Cu4FeSi2S7 (C2)

Cu4FeSi2S7 was built from Cu4MnSi2S7 (C2; itself a constructed crystal) by replacing Mn by Fe.

We optimised the atoms and lattice with plane-wave HSE06 in our DFT code, keeping the symmetry. We then ran G0W0@r2SCAN (VASP) on the result.

Computing times, on virtual CPUs of a shared AMD EPYC server
Method | k-points | One run
HSE06 (our DFT code) | 6×6×3 | 2.8 min on 8 CPUs
r2SCAN (our DFT code) | 6×6×3 | 2.8 min on 2 CPUs
TASK (VASP) | 6×6×3 | not given
mBJ (VASP) | 6×6×3 | not given
PBE0-1/3 (our DFT code) | 3×3×2 | 3.5 min on 2 CPUs
G0W0@r2SCAN (VASP) | 3×3×2 | not given
evGW@r2SCAN (VASP) | 2×2×1 | not given
PBEsol+DMFT (w2dynamics) | 8×8×4 | not given
One run is the wall time to compute the 14-atom cell from scratch, at fixed geometry with those k-points, plus any analysis of its bands, orbitals and charges, which differs between methods. DMFT's k-points and times are for primitive cells, which can have fewer atoms, and one run covers its bands and all the iterations of its loop.

The G0W0@r2SCAN gap is rough, as its basis and k-mesh aren't fully converged. The formation energy's elemental references include the S8 molecule. Bulk Cu4FeSi2S7 was computed with parallel spins. At its relaxed geometry under PBEsol, the lower of two antiparallel starts ends about 15 meV per magnetic atom lower, so the moment, gap and stability given are not the ground state's.

{"space_group": "C2 (No. 5)", "abc_angstrom": [11.616, 5.35, 8.268], "angles": [90, 98.96, 90], "sites": [["Si", "4c", 0.4247, 0.0206, 0.2876], ["S", "2b", 0, 0.285, 0.5], ["S", "4c", 0.0634, 0.7405, 0.2223], ["S", "4c", 0.3586, 0.7715, 0.0927], ["S", "4c", 0.2869, 0.2349, 0.3509], ["Fe", "2a", 0, 0.0116, 0], ["Cu", "4c", 0.3592, 0.4965, 0.5628], ["Cu", "4c", 0.2107, 0.5007, 0.1414]]}

At 0 K, the machine-learned potential MACE-MPA-0 finds no imaginary vibration in a supercell of 56 atoms.

Method | Band gap (eV) | Formation energy (eV/atom) | Spin moment per atom (μB) | Volume per atom (Å³)
HSE06 | 2.39 | −0.649 | 0.29 | 18.13
G0W0@r2SCAN | 1.47 | n/a | n/a | n/a

evGW@r2SCAN tends to overestimate gaps. The self-consistent evGW@r2SCAN in the program VASP gives a band gap of 2.16 eV. PBE0-1/3 typically makes a semiconductor's gap 1.1 eV too wide. The hybrid PBE0-1/3 in our DFT code disagrees on the band gap, giving 3.95 eV. LDA in the program GPAW disagrees on the band gap, giving 0.00 eV. Dynamical mean-field theory (PBEsol+DMFT in w2dynamics; U = 6.6 eV and J = 0.82 eV on Fe d; a static U of 3 eV on S p) describes the paramagnet at 600 K. Such results depend on U and J, and a gap is typically 0.6 eV off. The paramagnet is an insulator, whose states are 73% Fe d just below the gap and 25% just above. It has a gap of about 1.4 eV and unscreened d moments of up to 3.8 μB.